Relaxed crystal structures

Sr15LaCr15TaO64 (P-4), relaxed in r2SCAN:
{"group": "P-4", "cell": {"a": 10.422, "c": 12.287}, "sites": [["Ta", "1a", 0, 0, 0], ["La", "1b", 0, 0, 0.5], ["Cr", "1c", 0.5, 0.5, 0], ["Cr", "2g", 0, 0.5, -0.0031], ["Cr", "4h", 0.2484, 0.2499, 0.5012], ["Cr", "4h", 0.249, -0.0022, 0.2542], ["Cr", "4h", 0.2502, 0.4974, 0.2519], ["Sr", "1d", 0.5, 0.5, 0.5], ["Sr", "2g", 0, 0.5, 0.4997], ["Sr", "4h", 0.25, 0.2481, -0.0025], ["Sr", "4h", -0.0014, 0.2523, 0.2452], ["Sr", "4h", 0.4981, 0.2519, 0.2493], ["O", "4h", 0.0618, 0.8635, 0.0812], ["O", "4h", 0.5523, 0.3803, 0.0749], ["O", "4h", 0.0577, 0.3841, 0.0724], ["O", "4h", 0.118, 0.5571, 0.922], ["O", "4h", 0.3042, 0.1323, 0.5757], ["O", "4h", 0.1967, 0.3702, 0.5753], ["O", "4h", 0.1252, 0.1929, 0.4299], ["O", "4h", 0.3658, 0.3031, 0.4249], ["O", "4h", 0.1937, 0.1121, 0.1758], ["O", "4h", 0.3061, 0.8776, 0.1836], ["O", "4h", 0.3666, 0.0567, 0.3278], ["O", "4h", 0.129, 0.9455, 0.332], ["O", "4h", 0.1975, 0.6155, 0.1762], ["O", "4h", 0.3017, 0.3766, 0.1779], ["O", "4h", 0.3705, 0.5515, 0.3255], ["O", "4h", 0.1307, 0.4456, 0.3275]]}

Sr15LaBiCr15O64 (P-4), relaxed in r2SCAN:
{"group": "P-4", "cell": {"a": 10.448, "c": 12.29}, "sites": [["Bi", "1a", 0, 0, 0], ["La", "1b", 0, 0, 0.5], ["Cr", "1c", 0.5, 0.5, 0], ["Cr", "2g", 0, 0.5, -0.0031], ["Cr", "4h", 0.2481, 0.25, 0.5008], ["Cr", "4h", 0.2479, -0.0029, 0.2542], ["Cr", "4h", 0.251, 0.4981, 0.253], ["Sr", "1d", 0.5, 0.5, 0.5], ["Sr", "2g", 0, 0.5, 0.5008], ["Sr", "4h", 0.2529, 0.2525, -0.0007], ["Sr", "4h", -0.0008, 0.2558, 0.2464], ["Sr", "4h", 0.498, 0.2502, 0.25], ["O", "4h", 0.0675, 0.8514, 0.0825], ["O", "4h", 0.5482, 0.3789, 0.0748], ["O", "4h", 0.0602, 0.3865, 0.073], ["O", "4h", 0.1166, 0.5591, 0.9216], ["O", "4h", 0.3042, 0.1325, 0.5748], ["O", "4h", 0.1962, 0.3698, 0.575], ["O", "4h", 0.1253, 0.193, 0.4293], ["O", "4h", 0.3652, 0.3036, 0.4246], ["O", "4h", 0.1908, 0.1105, 0.1758], ["O", "4h", 0.3068, 0.878, 0.184], ["O", "4h", 0.3649, 0.0572, 0.3277], ["O", "4h", 0.129, 0.9438, 0.3324], ["O", "4h", 0.1996, 0.6149, 0.1758], ["O", "4h", 0.3023, 0.3761, 0.1806], ["O", "4h", 0.3709, 0.553, 0.3263], ["O", "4h", 0.1309, 0.4481, 0.3286]]}

Sr15LaCr15PaO64 (P-4), relaxed in r2SCAN:
{"group": "P-4", "cell": {"a": 10.484, "c": 12.231}, "sites": [["Pa", "1a", 0, 0, 0], ["La", "1b", 0, 0, 0.5], ["Cr", "1c", 0.5, 0.5, 0], ["Cr", "2g", 0, 0.5, -0.0062], ["Cr", "4h", 0.2476, 0.2493, 0.5003], ["Cr", "4h", 0.2438, -0.0053, 0.2512], ["Cr", "4h", 0.2514, 0.4954, 0.2548], ["Sr", "1d", 0.5, 0.5, 0.5], ["Sr", "2g", 0, 0.5, 0.5033], ["Sr", "4h", 0.2574, 0.2539, -0.0007], ["Sr", "4h", -0.0032, 0.2602, 0.2439], ["Sr", "4h", 0.4991, 0.2504, 0.2511], ["O", "4h", 0.0705, 0.8424, 0.0793], ["O", "4h", 0.5452, 0.3783, 0.075], ["O", "4h", 0.063, 0.3887, 0.0703], ["O", "4h", 0.115, 0.5615, 0.9181], ["O", "4h", 0.3043, 0.1323, 0.5743], ["O", "4h", 0.1944, 0.3684, 0.5749], ["O", "4h", 0.1261, 0.1919, 0.4279], ["O", "4h", 0.3648, 0.3036, 0.4248], ["O", "4h", 0.1791, 0.1004, 0.1683], ["O", "4h", 0.3057, 0.8748, 0.1845], ["O", "4h", 0.3589, 0.0605, 0.323], ["O", "4h", 0.1278, 0.941, 0.3321], ["O", "4h", 0.2013, 0.6098, 0.175], ["O", "4h", 0.3014, 0.3717, 0.1841], ["O", "4h", 0.3711, 0.5521, 0.3272], ["O", "4h", 0.1305, 0.4487, 0.3308]]}

Sr15AcBiCr15O64 (P-4), relaxed in r2SCAN:
{"group": "P-4", "cell": {"a": 10.46, "c": 12.32}, "sites": [["Bi", "1a", 0, 0, 0], ["Ac", "1b", 0, 0, 0.5], ["Cr", "1c", 0.5, 0.5, 0], ["Cr", "2g", 0, 0.5, -0.0029], ["Cr", "4h", 0.2493, 0.2512, 0.4992], ["Cr", "4h", 0.2495, -0.0025, 0.2514], ["Cr", "4h", 0.2514, 0.4993, 0.2529], ["Sr", "1d", 0.5, 0.5, 0.5], ["Sr", "2g", 0, 0.5, 0.5014], ["Sr", "4h", 0.2527, 0.2529, -0.0004], ["Sr", "4h", -0.0011, 0.2575, 0.245], ["Sr", "4h", 0.4981, 0.2502, 0.2497], ["O", "4h", 0.0679, 0.8516, 0.0822], ["O", "4h", 0.5478, 0.3789, 0.0746], ["O", "4h", 0.0604, 0.3867, 0.0732], ["O", "4h", 0.1166, 0.5592, 0.9224], ["O", "4h", 0.3014, 0.131, 0.5721], ["O", "4h", 0.1964, 0.3695, 0.5742], ["O", "4h", 0.1282, 0.1975, 0.4248], ["O", "4h", 0.3683, 0.3046, 0.4255], ["O", "4h", 0.1915, 0.1112, 0.1742], ["O", "4h", 0.3096, 0.8793, 0.1811], ["O", "4h", 0.3654, 0.0574, 0.3261], ["O", "4h", 0.131, 0.9423, 0.3282], ["O", "4h", 0.2007, 0.616, 0.1755], ["O", "4h", 0.3022, 0.3767, 0.1813], ["O", "4h", 0.371, 0.5539, 0.3262], ["O", "4h", 0.1308, 0.451, 0.3282]]}

Sr29Pb2La2Cr31O128 (I-4), relaxed in PBEsol:
{"group": "I-4", "cell": {"a": 14.648, "c": 24.489}, "sites": [["Pb", "2a", 0, 0, 0], ["Pb", "2c", 0, 0.5, 0.25], ["La", "4e", 0, 0, 0.2491], ["Cr", "2b", 0, 0, 0.5], ["Cr", "4f", 0, 0.5, 0], ["Cr", "8g", 0.2555, 0.2538, -0.0013], ["Cr", "8g", 0.249, 0.0011, 0.2504], ["Cr", "8g", 0.2491, 0.0005, 0.7504], ["Cr", "8g", 0.1233, -0.126, 0.1279], ["Cr", "8g", 0.1234, -0.1239, 0.6272], ["Cr", "8g", 0.3764, 0.1247, 0.1261], ["Cr", "8g", 0.3726, 0.1226, 0.6256], ["Sr", "2d", 0, 0.5, 0.75], ["Sr", "8g", 0.2503, 0.2502, 0.2497], ["Sr", "8g", 0.2459, 0.0013, -0.0003], ["Sr", "8g", 0.2505, -0.0015, 0.5], ["Sr", "8g", 0.1278, 0.1288, 0.1228], ["Sr", "8g", 0.125, 0.1265, 0.6239], ["Sr", "8g", 0.3737, -0.1246, 0.1239], ["Sr", "8g", 0.3763, -0.124, 0.6249], ["O", "8g", -0.0563, -0.1099, 0.0391], ["O", "8g", -0.0297, -0.088, 0.5378], ["O", "8g", 0.4666, -0.0873, 0.0375], ["O", "8g", 0.4665, -0.0867, 0.5377], ["O", "8g", 0.2314, 0.1691, 0.0391], ["O", "8g", 0.2101, 0.1567, 0.5344], ["O", "8g", 0.3401, 0.2205, -0.0413], ["O", "8g", 0.3361, 0.2181, 0.4633], ["O", "8g", 0.2175, -0.0864, 0.2878], ["O", "8g", 0.2195, -0.0872, 0.7879], ["O", "8g", 0.2832, 0.0877, 0.2879], ["O", "8g", 0.2837, 0.0873, 0.7874], ["O", "8g", 0.1582, 0.0345, 0.2147], ["O", "8g", 0.1578, 0.0333, 0.7148], ["O", "8g", 0.3348, -0.0312, 0.212], ["O", "8g", 0.335, -0.0313, 0.7116], ["O", "8g", 0.1546, -0.0403, 0.0895], ["O", "8g", 0.1542, -0.0372, 0.5892], ["O", "8g", 0.0913, -0.2139, 0.0912], ["O", "8g", 0.0899, -0.2112, 0.5904], ["O", "8g", 0.2124, -0.1571, 0.1646], ["O", "8g", 0.2115, -0.1557, 0.6641], ["O", "8g", 0.036, -0.0924, 0.1668], ["O", "8g", 0.0359, -0.0905, 0.666], ["O", "8g", 0.4098, 0.2118, 0.0885], ["O", "8g", 0.4048, 0.2077, 0.5871], ["O", "8g", 0.3419, 0.0375, 0.0892], ["O", "8g", 0.3383, 0.0354, 0.5885], ["O", "8g", 0.4642, 0.0915, 0.1633], ["O", "8g", 0.4613, 0.0906, 0.6626], ["O", "8g", 0.2902, 0.1582, 0.1643], ["O", "8g", 0.2856, 0.1571, 0.6633]]}

Sr15AcCr15AtO64 (P-4), relaxed in r2SCAN:
{"group": "P-4", "cell": {"a": 10.468, "c": 12.321}, "sites": [["At", "1a", 0, 0, 0], ["Ac", "1b", 0, 0, 0.5], ["Cr", "1c", 0.5, 0.5, 0], ["Cr", "2g", 0, 0.5, -0.0033], ["Cr", "4h", 0.2491, 0.2513, 0.499], ["Cr", "4h", 0.2493, -0.0023, 0.2516], ["Cr", "4h", 0.252, 0.4988, 0.2533], ["Sr", "1d", 0.5, 0.5, 0.5], ["Sr", "2g", 0, 0.5, 0.5019], ["Sr", "4h", 0.2544, 0.2541, -0.0004], ["Sr", "4h", -0.002, 0.2598, 0.2456], ["Sr", "4h", 0.4984, 0.2497, 0.2502], ["O", "4h", 0.0692, 0.8485, 0.0832], ["O", "4h", 0.5461, 0.3783, 0.0745], ["O", "4h", 0.0609, 0.3871, 0.0728], ["O", "4h", 0.1163, 0.5596, 0.922], ["O", "4h", 0.3014, 0.1311, 0.5718], ["O", "4h", 0.1963, 0.3694, 0.5742], ["O", "4h", 0.1281, 0.1977, 0.4247], ["O", "4h", 0.368, 0.3048, 0.4254], ["O", "4h", 0.1906, 0.1109, 0.1742], ["O", "4h", 0.3095, 0.8798, 0.1812], ["O", "4h", 0.3652, 0.0577, 0.3261], ["O", "4h", 0.1312, 0.942, 0.3284], ["O", "4h", 0.2023, 0.6149, 0.175], ["O", "4h", 0.3024, 0.3757, 0.1824], ["O", "4h", 0.3715, 0.5539, 0.3265], ["O", "4h", 0.1308, 0.452, 0.3286]]}

Sr15AcCr15AtO64 (P1), relaxed in PBEsol:
{"group": "P1", "cell": {"a": 10.518, "b": 10.318, "c": 12.235, "alpha": 90.03, "beta": 90.08, "gamma": 89.17}, "sites": [["At", "1a", -0.0015, -0.0037, -0.0284], ["Ac", "1a", 0.256, 0.2585, 0.0015], ["Cr", "1a", 0.5006, 0.5002, -0.0013], ["Cr", "1a", -0.0008, 0.4992, 0.0004], ["Cr", "1a", 0.4999, -0.0014, 0.0033], ["Cr", "1a", 0.2499, 0.2513, 0.499], ["Cr", "1a", 0.7506, 0.7484, 0.4991], ["Cr", "1a", 0.2496, 0.7518, 0.5001], ["Cr", "1a", 0.7511, 0.2484, 0.5027], ["Cr", "1a", 0.2498, 0.0009, 0.2507], ["Cr", "1a", -0.2502, -0.0011, 0.2517], ["Cr", "1a", -0.0042, -0.2473, -0.2504], ["Cr", "1a", 0.006, 0.2482, -0.2505], ["Cr", "1a", 0.2514, 0.5015, 0.2538], ["Cr", "1a", -0.2516, -0.5027, 0.2518], ["Cr", "1a", 0.497, -0.2534, -0.2533], ["Cr", "1a", -0.4959, 0.2531, -0.2532], ["Sr", "1a", -0.0001, -0.0001, 0.5014], ["Sr", "1a", 0.5011, 0.4996, 0.4982], ["Sr", "1a", -0.0005, 0.5004, 0.4994], ["Sr", "1a", 0.5001, -0.0001, 0.4979], ["Sr", "1a", -0.257, -0.2578, 0.0032], ["Sr", "1a", 0.2513, -0.2502, 0.0007], ["Sr", "1a", -0.2504, 0.246, -0.0001], ["Sr", "1a", -0.0052, 0.2458, 0.2484], ["Sr", "1a", 0.0012, -0.2484, 0.2471], ["Sr", "1a", 0.2643, 0.0019, -0.249], ["Sr", "1a", -0.2638, -0.0067, -0.2474], ["Sr", "1a", 0.5037, 0.245, 0.2533], ["Sr", "1a", -0.4992, -0.2462, 0.2516], ["Sr", "1a", 0.2502, -0.4962, -0.2551], ["Sr", "1a", -0.2496, 0.5007, -0.2517], ["O", "1a", 0.0577, -0.138, 0.0745], ["O", "1a", -0.055, 0.1353, 0.0724], ["O", "1a", -0.1779, -0.0638, -0.0699], ["O", "1a", 0.1783, 0.0694, -0.0738], ["O", "1a", 0.5442, 0.3731, 0.0716], ["O", "1a", -0.5477, -0.3774, 0.0746], ["O", "1a", 0.3793, -0.5438, -0.0786], ["O", "1a", -0.3777, 0.5457, -0.0748], ["O", "1a", 0.0581, 0.3811, 0.0779], ["O", "1a", -0.0597, -0.3841, 0.0764], ["O", "1a", 0.3914, -0.067, -0.0735], ["O", "1a", -0.3934, 0.0646, -0.0749], ["O", "1a", 0.1178, 0.5549, -0.0733], ["O", "1a", -0.1162, -0.5587, -0.0755], ["O", "1a", 0.5634, -0.1166, 0.0798], ["O", "1a", -0.5647, 0.1164, 0.0794], ["O", "1a", 0.306, 0.1313, 0.5741], ["O", "1a", -0.305, -0.131, 0.5736], ["O", "1a", 0.1304, -0.301, 0.4256], ["O", "1a", -0.13, 0.301, 0.428], ["O", "1a", 0.1945, 0.3721, 0.5745], ["O", "1a", -0.1946, -0.372, 0.5753], ["O", "1a", 0.3676, -0.1933, 0.4256], ["O", "1a", -0.3675, 0.1941, 0.4281], ["O", "1a", 0.1315, 0.197, 0.4247], ["O", "1a", -0.1306, -0.1983, 0.425], ["O", "1a", 0.1956, -0.1292, 0.5777], ["O", "1a", -0.1949, 0.1291, 0.5799], ["O", "1a", 0.3684, 0.3055, 0.4244], ["O", "1a", -0.3678, -0.3058, 0.4241], ["O", "1a", 0.3055, -0.3703, 0.5734], ["O", "1a", -0.3041, 0.3706, 0.5762], ["O", "1a", 0.194, 0.123, 0.1764], ["O", "1a", -0.1952, -0.1227, 0.1787], ["O", "1a", 0.1061, -0.1837, -0.1696], ["O", "1a", -0.1027, 0.1832, -0.17], ["O", "1a", 0.3057, -0.1196, 0.176], ["O", "1a", -0.3043, 0.1195, 0.1757], ["O", "1a", -0.1205, -0.3079, -0.1785], ["O", "1a", 0.1235, 0.3115, -0.1793], ["O", "1a", 0.3681, 0.0548, 0.3258], ["O", "1a", -0.3702, -0.0533, 0.3259], ["O", "1a", 0.0585, -0.3647, -0.325], ["O", "1a", -0.0585, 0.3648, -0.3243], ["O", "1a", 0.1318, -0.0526, 0.3255], ["O", "1a", -0.1323, 0.0526, 0.3275], ["O", "1a", -0.0621, -0.1283, -0.3256], ["O", "1a", 0.0642, 0.1306, -0.3265], ["O", "1a", 0.1982, 0.6184, 0.174], ["O", "1a", -0.1999, -0.6217, 0.1732], ["O", "1a", 0.6129, -0.2062, -0.1739], ["O", "1a", -0.6122, 0.2039, -0.1737], ["O", "1a", 0.3096, 0.3784, 0.1819], ["O", "1a", -0.3085, -0.3812, 0.179], ["O", "1a", 0.3723, -0.3016, -0.1832], ["O", "1a", -0.3726, 0.3034, -0.1826], ["O", "1a", 0.3684, 0.5591, 0.3279], ["O", "1a", -0.369, -0.5584, 0.3268], ["O", "1a", 0.5522, -0.3751, -0.3271], ["O", "1a", -0.5525, 0.3731, -0.3276], ["O", "1a", 0.1318, 0.4491, 0.3269], ["O", "1a", -0.131, -0.4506, 0.3248], ["O", "1a", 0.4521, -0.1289, -0.3291], ["O", "1a", -0.4494, 0.1293, -0.3285]]}

Sr15AcBiCr15O64 (P1), relaxed in r2SCAN:
{"group": "P1", "cell": {"a": 10.448, "b": 10.473, "c": 12.314, "alpha": 89.99, "beta": 89.91, "gamma": 90.09}, "sites": [["Bi", "1a", -0.0027, -0.0042, 0.0019], ["Ac", "1a", 0.2467, 0.251, 0.0002], ["Cr", "1a", 0.4994, 0.4997, -0.0011], ["Cr", "1a", -0.0012, 0.5028, -0.0005], ["Cr", "1a", 0.5005, 0.0006, 0.0014], ["Cr", "1a", 0.2497, 0.2503, 0.4997], ["Cr", "1a", 0.7504, 0.7494, 0.4993], ["Cr", "1a", 0.2505, 0.7503, 0.4992], ["Cr", "1a", 0.7495, 0.2493, 0.5015], ["Cr", "1a", 0.2508, -0.0022, 0.2514], ["Cr", "1a", -0.2481, 0.0028, 0.2492], ["Cr", "1a", -0.0032, -0.2497, -0.2504], ["Cr", "1a", 0.0023, 0.2502, -0.2508], ["Cr", "1a", 0.2517, 0.4987, 0.2527], ["Cr", "1a", -0.2513, -0.4987, 0.2521], ["Cr", "1a", 0.4986, -0.2512, -0.2526], ["Cr", "1a", -0.5002, 0.2505, -0.2515], ["Sr", "1a", -0.0003, -0.0003, 0.5], ["Sr", "1a", 0.5003, 0.4998, 0.5003], ["Sr", "1a", 0.0002, 0.5008, 0.5015], ["Sr", "1a", 0.5004, -0.0006, 0.4983], ["Sr", "1a", -0.2552, -0.254, -0.001], ["Sr", "1a", 0.2542, -0.2522, 0.0003], ["Sr", "1a", -0.251, 0.2521, 0.0001], ["Sr", "1a", -0.0046, 0.2541, 0.2511], ["Sr", "1a", 0.0006, -0.2539, 0.2493], ["Sr", "1a", 0.2531, -0.0031, -0.2508], ["Sr", "1a", -0.254, -0.0022, -0.2492], ["Sr", "1a", 0.5022, 0.2493, 0.253], ["Sr", "1a", -0.498, -0.2496, 0.2516], ["Sr", "1a", 0.2483, -0.4954, -0.2534], ["Sr", "1a", -0.2495, 0.4989, -0.2518], ["O", "1a", 0.0705, -0.1487, 0.0838], ["O", "1a", -0.0556, 0.1558, 0.0757], ["O", "1a", -0.1514, -0.0674, -0.0814], ["O", "1a", 0.1484, 0.0636, -0.0811], ["O", "1a", 0.5466, 0.3782, 0.0725], ["O", "1a", -0.5471, -0.3798, 0.0741], ["O", "1a", 0.376, -0.5487, -0.0748], ["O", "1a", -0.3804, 0.5476, -0.0763], ["O", "1a", 0.0595, 0.3901, 0.0776], ["O", "1a", -0.0609, -0.3829, 0.0738], ["O", "1a", 0.3867, -0.0586, -0.0743], ["O", "1a", -0.3863, 0.0602, -0.0747], ["O", "1a", 0.1169, 0.5585, -0.0753], ["O", "1a", -0.117, -0.5576, -0.0751], ["O", "1a", 0.5587, -0.1155, 0.0763], ["O", "1a", -0.5597, 0.1191, 0.0757], ["O", "1a", 0.3034, 0.1311, 0.5735], ["O", "1a", -0.3033, -0.1314, 0.5732], ["O", "1a", 0.1317, -0.3041, 0.4253], ["O", "1a", -0.1314, 0.304, 0.4278], ["O", "1a", 0.1959, 0.3692, 0.5743], ["O", "1a", -0.1963, -0.3697, 0.5738], ["O", "1a", 0.3696, -0.1954, 0.4246], ["O", "1a", -0.3689, 0.1948, 0.4264], ["O", "1a", 0.1308, 0.1969, 0.4249], ["O", "1a", -0.1306, -0.1972, 0.4244], ["O", "1a", 0.1966, -0.1314, 0.574], ["O", "1a", -0.1968, 0.1309, 0.5761], ["O", "1a", 0.3694, 0.3046, 0.4258], ["O", "1a", -0.3692, -0.3044, 0.4255], ["O", "1a", 0.305, -0.3687, 0.5731], ["O", "1a", -0.3056, 0.3679, 0.5755], ["O", "1a", 0.192, 0.1136, 0.1739], ["O", "1a", -0.1886, -0.1098, 0.1705], ["O", "1a", 0.1111, -0.1925, -0.1722], ["O", "1a", -0.1127, 0.1921, -0.1743], ["O", "1a", 0.3113, -0.1195, 0.1801], ["O", "1a", -0.3059, 0.1222, 0.178], ["O", "1a", -0.1222, -0.3098, -0.1797], ["O", "1a", 0.1212, 0.3108, -0.178], ["O", "1a", 0.3672, 0.0575, 0.3256], ["O", "1a", -0.3658, -0.0568, 0.3225], ["O", "1a", 0.0563, -0.3661, -0.3252], ["O", "1a", -0.0562, 0.3669, -0.3248], ["O", "1a", 0.1336, -0.057, 0.3269], ["O", "1a", -0.1311, 0.0565, 0.3258], ["O", "1a", -0.0566, -0.1317, -0.3258], ["O", "1a", 0.0574, 0.1335, -0.3261], ["O", "1a", 0.2007, 0.6151, 0.1755], ["O", "1a", -0.2013, -0.6156, 0.1745], ["O", "1a", 0.6152, -0.1996, -0.1755], ["O", "1a", -0.6185, 0.1981, -0.1739], ["O", "1a", 0.3048, 0.3761, 0.1803], ["O", "1a", -0.3031, -0.3767, 0.1805], ["O", "1a", 0.3762, -0.3023, -0.1801], ["O", "1a", -0.3792, 0.3031, -0.1794], ["O", "1a", 0.3708, 0.5535, 0.3258], ["O", "1a", -0.3707, -0.5535, 0.326], ["O", "1a", 0.5531, -0.3714, -0.3251], ["O", "1a", -0.555, 0.3692, -0.3248], ["O", "1a", 0.1316, 0.4487, 0.3274], ["O", "1a", -0.13, -0.4502, 0.3264], ["O", "1a", 0.4494, -0.1314, -0.328], ["O", "1a", -0.4502, 0.1308, -0.3261]]}
